Relaxed structures from a DFT study of the etch step (*C)3SiH + HF(g) → (*C)2SiHF + *CH (HF breaking the Si-C back bond) on 4H-SiC(0001), with one H on each top Si atom

They can include metastable forms, forms that only their symmetry keeps from distorting, and reference structures, such as a clean host or a free molecule. Many lattices were held, and may come from another functional. Learned potentials proposed many of the starting structures, and made any amorphous part.

A slab (48 C, 1 F, 25 H and 48 Si atoms), relaxed in r2SCAN+rVV10 with the first 36 atoms held:
122
Lattice="10.6518 0 0 -5.3259 9.2248 0 0 0 27.5" pbc="T T F"
H 0 0 6
H 5.326 0 6
H 2.663 1.537 6
H 7.989 1.537 6
H 0 3.075 6
H 5.326 3.075 6
H -2.663 4.612 6
H 2.663 4.612 6
H 0 6.15 6
H 5.326 6.15 6
H -2.663 7.687 6
H 2.663 7.687 6
C 0 0 7.098
C 5.326 0 7.098
C 2.663 1.537 7.098
C 7.989 1.537 7.098
C 0 3.075 7.098
C 5.326 3.075 7.098
C -2.663 4.612 7.098
C 2.663 4.612 7.098
C 0 6.15 7.098
C 5.326 6.15 7.098
C -2.663 7.687 7.098
C 2.663 7.687 7.098
Si 3.551 0 7.729
Si 8.877 0 7.729
Si 0.888 1.537 7.729
Si 6.214 1.537 7.729
Si -1.775 3.075 7.729
Si 3.551 3.075 7.729
Si 0.888 4.612 7.729
Si 6.213 4.612 7.729
Si -1.775 6.15 7.729
Si 3.551 6.15 7.729
Si -4.438 7.687 7.729
Si 0.888 7.687 7.729
C 3.551 0 9.615
C 8.877 0 9.615
C 0.888 1.537 9.615
C 6.214 1.537 9.615
C -1.775 3.075 9.615
C 3.551 3.075 9.615
C 0.888 4.612 9.615
C 6.213 4.612 9.615
C -1.775 6.15 9.615
C 3.551 6.15 9.615
C -4.438 7.687 9.615
C 0.888 7.687 9.615
Si 0 0 10.244
Si 5.326 0 10.244
Si 2.663 1.537 10.243
Si 7.989 1.537 10.244
Si 0 3.075 10.243
Si 5.326 3.075 10.243
Si -2.663 4.612 10.243
Si 2.663 4.612 10.243
Si 5.326 6.15 10.243
Si 0 6.15 10.243
Si -2.663 7.687 10.244
Si 2.663 7.687 10.243
C 0 0 12.126
C 5.326 0 12.126
C 2.663 1.537 12.125
C 7.989 1.537 12.126
C 0 3.075 12.125
C 5.326 3.075 12.125
C -2.663 4.612 12.125
C 2.663 4.612 12.125
C 5.326 6.15 12.125
C 0 6.15 12.125
C -2.663 7.687 12.126
C 2.663 7.688 12.125
Si 1.775 0 12.761
Si 7.101 0 12.761
Si -0.888 1.537 12.76
Si 4.438 1.537 12.761
Si 1.776 3.075 12.758
Si 7.101 3.075 12.76
Si -0.888 4.612 12.757
Si 4.438 4.612 12.76
Si -3.551 6.15 12.76
Si 1.776 6.15 12.758
Si -0.888 7.688 12.76
Si 4.438 7.687 12.761
C -0.889 4.612 14.648
C 1.776 6.15 14.65
C 1.775 0 14.651
C 7.101 0 14.651
C -0.888 1.537 14.653
C 4.438 1.537 14.651
C 1.776 3.075 14.65
C 7.101 3.075 14.652
C 4.438 4.612 14.651
C -3.551 6.15 14.652
C -0.888 7.687 14.653
C 4.438 7.688 14.651
Si 5.326 0.001 15.271
Si 2.663 1.537 15.27
Si 7.988 1.537 15.273
Si 0.001 3.076 15.258
Si 5.325 3.075 15.27
Si 2.664 4.612 15.268
Si 7.988 4.612 15.27
Si 0.001 6.149 15.258
Si 5.325 6.15 15.27
Si -2.664 7.687 15.273
Si 2.663 7.688 15.27
Si -5.325 9.224 15.271
H 0 0 16.761
H 5.326 0.001 16.76
H 2.662 1.539 16.759
H 7.989 1.538 16.762
H 0.004 3.083 16.753
H 5.325 3.075 16.759
H -2.661 4.612 16.76
H 2.659 4.612 16.759
H 0.004 6.141 16.753
H 5.324 6.15 16.758
H -2.663 7.687 16.761
H 2.66 7.684 16.76
H -0.363 4.606 18.279
F -0.732 4.618 19.126

A slab (48 C, 1 F, 25 H and 48 Si atoms), relaxed in r2SCAN+rVV10 with the first 36 atoms held:
122
Lattice="10.6518 0 0 -5.3259 9.2248 0 0 0 27.5" pbc="T T F"
H 0 0 6
H 5.326 0 6
H 2.663 1.537 6
H 7.989 1.537 6
H 0 3.075 6
H 5.326 3.075 6
H -2.663 4.612 6
H 2.663 4.612 6
H 0 6.15 6
H 5.326 6.15 6
H -2.663 7.687 6
H 2.663 7.687 6
C 0 0 7.098
C 5.326 0 7.098
C 2.663 1.537 7.098
C 7.989 1.537 7.098
C 0 3.075 7.098
C 5.326 3.075 7.098
C -2.663 4.612 7.098
C 2.663 4.612 7.098
C 0 6.15 7.098
C 5.326 6.15 7.098
C -2.663 7.687 7.098
C 2.663 7.687 7.098
Si 3.551 0 7.729
Si 8.877 0 7.729
Si 0.888 1.537 7.729
Si 6.214 1.537 7.729
Si -1.775 3.075 7.729
Si 3.551 3.075 7.729
Si 0.888 4.612 7.729
Si 6.213 4.612 7.729
Si -1.775 6.15 7.729
Si 3.551 6.15 7.729
Si -4.438 7.687 7.729
Si 0.888 7.687 7.729
C 3.551 0 9.615
C 8.877 0 9.615
C 0.888 1.537 9.615
C 6.214 1.537 9.615
C -1.775 3.075 9.615
C 3.551 3.075 9.615
C 0.888 4.612 9.615
C 6.213 4.612 9.615
C -1.775 6.15 9.615
C 3.551 6.15 9.615
C -4.438 7.687 9.615
C 0.888 7.687 9.615
Si 0 0 10.244
Si 5.326 0 10.244
Si 2.663 1.538 10.244
Si 7.989 1.537 10.243
Si 0 3.075 10.243
Si 5.326 3.075 10.243
Si -2.663 4.612 10.243
Si 2.663 4.612 10.244
Si 0 6.15 10.243
Si 5.326 6.15 10.243
Si -2.663 7.688 10.243
Si 2.663 7.687 10.244
C 0 0 12.126
C 5.326 0 12.126
C 2.663 1.537 12.126
C 7.989 1.537 12.125
C 0.001 3.075 12.125
C 5.326 3.075 12.125
C -2.663 4.612 12.125
C 2.663 4.612 12.126
C 0 6.15 12.125
C 5.326 6.15 12.125
C -2.663 7.688 12.125
C 2.663 7.687 12.126
Si 1.775 0 12.761
Si 7.101 0 12.761
Si -0.887 1.537 12.76
Si 4.438 1.537 12.761
Si 1.776 3.075 12.761
Si 7.101 3.074 12.758
Si -0.886 4.612 12.757
Si 4.438 4.612 12.76
Si 1.776 6.15 12.761
Si -3.551 6.151 12.757
Si -0.887 7.688 12.76
Si 4.438 7.687 12.761
C -0.887 1.536 14.65
C -0.886 4.612 14.65
C 1.776 0 14.652
C 7.101 0 14.652
C 4.438 1.537 14.652
C 1.775 3.075 14.652
C 7.101 3.074 14.652
C 4.437 4.612 14.65
C 1.775 6.15 14.652
C -3.551 6.151 14.65
C -0.887 7.688 14.651
C 4.439 7.687 14.652
Si -2.663 4.613 15.242
Si 0 0 15.272
Si 5.327 0.001 15.273
Si 2.663 1.537 15.272
Si 7.991 1.535 15.271
Si 0 3.073 15.269
Si 5.323 3.075 15.272
Si 2.663 4.612 15.272
Si 5.324 6.149 15.269
Si 0.001 6.151 15.27
Si -2.662 7.689 15.269
Si 2.663 7.687 15.271
H -2.651 4.632 16.742
H 0 0.001 16.761
H 5.326 -0.001 16.762
H 2.663 1.537 16.761
H 7.993 1.54 16.76
H -0.007 3.077 16.759
H 5.328 3.078 16.76
H 2.664 4.613 16.761
H -0.004 6.146 16.759
H 5.331 6.145 16.759
H -2.663 7.682 16.759
H 2.663 7.687 16.76
H 7.519 3.742 18.144
F 7.233 3.233 18.865

A slab (48 C, 1 F, 25 H and 48 Si atoms), relaxed in r2SCAN+rVV10 with the first 36 atoms held:
122
Lattice="10.6518 0 0 -5.3259 9.2248 0 0 0 27.5" pbc="T T F"
H 0 0 6
H 5.326 0 6
H 2.663 1.537 6
H 7.989 1.537 6
H 0 3.075 6
H 5.326 3.075 6
H -2.663 4.612 6
H 2.663 4.612 6
H 0 6.15 6
H 5.326 6.15 6
H -2.663 7.687 6
H 2.663 7.687 6
C 0 0 7.098
C 5.326 0 7.098
C 2.663 1.537 7.098
C 7.989 1.537 7.098
C 0 3.075 7.098
C 5.326 3.075 7.098
C -2.663 4.612 7.098
C 2.663 4.612 7.098
C 0 6.15 7.098
C 5.326 6.15 7.098
C -2.663 7.687 7.098
C 2.663 7.687 7.098
Si 3.551 0 7.729
Si 8.877 0 7.729
Si 0.888 1.537 7.729
Si 6.214 1.537 7.729
Si -1.775 3.075 7.729
Si 3.551 3.075 7.729
Si 0.888 4.612 7.729
Si 6.213 4.612 7.729
Si -1.775 6.15 7.729
Si 3.551 6.15 7.729
Si -4.438 7.687 7.729
Si 0.888 7.687 7.729
C 3.551 0 9.615
C 8.877 0 9.615
C 0.888 1.537 9.615
C 6.214 1.537 9.615
C -1.775 3.075 9.615
C 3.55 3.075 9.615
C 0.888 4.612 9.615
C 6.213 4.612 9.615
C -1.775 6.15 9.615
C 3.55 6.15 9.615
C -4.438 7.687 9.615
C 0.888 7.687 9.615
Si 0 0 10.244
Si 5.326 0 10.244
Si 2.663 1.537 10.244
Si 7.989 1.537 10.243
Si 0 3.075 10.243
Si 5.326 3.075 10.243
Si -2.663 4.612 10.242
Si 2.663 4.612 10.244
Si 0 6.15 10.243
Si 5.326 6.15 10.243
Si -2.663 7.688 10.243
Si 2.663 7.687 10.244
C 0 0 12.126
C 5.326 0 12.126
C 2.663 1.537 12.126
C 7.989 1.537 12.125
C 0 3.074 12.125
C 5.326 3.075 12.125
C -2.663 4.612 12.125
C 2.663 4.612 12.126
C 0 6.15 12.125
C 5.325 6.15 12.125
C -2.663 7.687 12.125
C 2.663 7.687 12.126
Si 1.775 0 12.761
Si 7.101 0 12.761
Si -0.887 1.537 12.76
Si 4.438 1.537 12.761
Si 1.776 3.075 12.761
Si 7.101 3.074 12.757
Si -0.886 4.612 12.756
Si 4.438 4.612 12.76
Si 1.776 6.15 12.761
Si -3.551 6.151 12.757
Si -0.887 7.687 12.76
Si 4.438 7.688 12.761
C 7.101 3.074 14.649
C -0.886 4.612 14.649
C 4.438 4.612 14.65
C -3.551 6.15 14.649
C 1.776 -0.001 14.652
C 7.102 0 14.652
C -0.887 1.537 14.652
C 4.439 1.538 14.652
C 1.775 3.075 14.652
C 1.775 6.149 14.652
C -0.887 7.687 14.651
C 4.439 7.687 14.652
Si -2.663 4.612 15.241
Si 5.326 0 15.272
Si 2.663 1.537 15.272
Si 7.99 1.536 15.27
Si 0.001 3.073 15.27
Si 5.324 3.075 15.271
Si 2.664 4.612 15.273
Si 5.324 6.149 15.271
Si 0.001 6.151 15.27
Si -2.662 7.688 15.27
Si 2.664 7.687 15.272
Si -5.326 9.224 15.272
H -2.641 4.61 16.74
H 0 0 16.761
H 5.325 -0.001 16.761
H 2.663 1.537 16.76
H 7.988 1.544 16.76
H -0.004 3.077 16.759
H 5.333 3.079 16.76
H 2.663 4.611 16.761
H -0.006 6.146 16.759
H 5.331 6.145 16.76
H -2.664 7.68 16.759
H 2.663 7.687 16.761
H 7.075 4.654 18.174
F 6.532 4.705 18.925

A slab (48 C, 1 F, 25 H and 48 Si atoms), relaxed in r2SCAN+rVV10 with the first 36 atoms held:
122
Lattice="10.6518 0 0 -5.3259 9.2248 0 0 0 27.5" pbc="T T F"
H 0 0 6
H 5.326 0 6
H 2.663 1.537 6
H 7.989 1.537 6
H 0 3.075 6
H 5.326 3.075 6
H -2.663 4.612 6
H 2.663 4.612 6
H 0 6.15 6
H 5.326 6.15 6
H -2.663 7.687 6
H 2.663 7.687 6
C 0 0 7.098
C 5.326 0 7.098
C 2.663 1.537 7.098
C 7.989 1.537 7.098
C 0 3.075 7.098
C 5.326 3.075 7.098
C -2.663 4.612 7.098
C 2.663 4.612 7.098
C 0 6.15 7.098
C 5.326 6.15 7.098
C -2.663 7.687 7.098
C 2.663 7.687 7.098
Si 3.551 0 7.729
Si 8.877 0 7.729
Si 0.888 1.537 7.729
Si 6.214 1.537 7.729
Si -1.775 3.075 7.729
Si 3.551 3.075 7.729
Si 0.888 4.612 7.729
Si 6.213 4.612 7.729
Si -1.775 6.15 7.729
Si 3.551 6.15 7.729
Si -4.438 7.687 7.729
Si 0.888 7.687 7.729
C 3.553 0.004 9.602
C 8.874 0.002 9.618
C 0.887 1.541 9.618
C 6.217 1.535 9.619
C -1.776 3.077 9.625
C 3.56 3.076 9.617
C 0.888 4.608 9.619
C 6.217 4.612 9.62
C -1.777 6.147 9.62
C 3.546 6.149 9.602
C -4.439 7.689 9.609
C 0.882 7.68 9.617
Si -0.001 0.002 10.242
Si 2.669 1.538 10.235
Si 2.667 4.613 10.238
Si 5.316 6.151 10.226
Si -2.659 7.696 10.226
Si 2.66 7.683 10.235
Si -0.002 9.221 10.238
Si 7.989 1.54 10.258
Si -0.003 3.076 10.257
Si 5.337 3.073 10.255
Si -2.663 4.612 10.265
Si -0.004 6.139 10.255
C 0 0 12.123
C 2.674 1.539 12.11
C 7.99 1.541 12.15
C -0.004 3.075 12.15
C 5.347 3.071 12.148
C 2.673 4.612 12.115
C -0.007 6.13 12.148
C 5.305 6.154 12.092
C -2.656 7.708 12.092
C 2.656 7.678 12.109
C -0.005 9.216 12.115
C -2.671 4.626 12.174
Si 1.781 0.009 12.745
Si 1.793 3.073 12.739
Si -3.58 6.201 12.699
Si 4.427 7.687 12.744
Si 1.769 9.209 12.74
Si -0.882 1.529 12.779
Si 4.448 1.532 12.758
Si 7.119 3.081 12.825
Si -0.901 4.6 12.825
Si 4.449 4.61 12.756
Si 1.775 6.138 12.758
Si -0.89 7.677 12.756
C -3.65 6.321 14.548
C 1.787 0.02 14.632
C 4.465 1.517 14.649
C 1.84 3.058 14.607
C 4.467 4.599 14.648
C 1.78 6.117 14.648
C -0.89 7.656 14.648
C 4.415 7.687 14.632
C 1.758 9.161 14.607
C -0.872 1.51 14.682
H 7.53 5.4 14.733
C 7.133 3.01 14.753
C -0.847 4.552 14.753
Si 7.987 1.401 15.291
Si 2.695 1.531 15.251
Si 0.12 3.008 15.291
Si 5.336 3.057 15.301
Si 2.688 4.591 15.255
Si 0.011 6.132 15.301
Si 5.295 6.167 15.259
Si -2.662 7.722 15.26
Si 2.652 7.656 15.251
Si -5.309 9.195 15.265
Si 0.006 9.193 15.255
Si -2.325 4.028 15.777
H 2.678 1.544 16.741
H 2.675 4.573 16.744
H 5.296 6.182 16.743
H -2.676 7.729 16.744
H 2.649 7.677 16.741
H 0.028 9.195 16.745
H 7.931 1.21 16.762
H 0.313 2.961 16.762
H -1.777 3.078 16.767
H 5.268 3.06 16.789
H 0.043 6.193 16.788
H -5.29 9.161 16.754
F -2.923 5.066 16.85
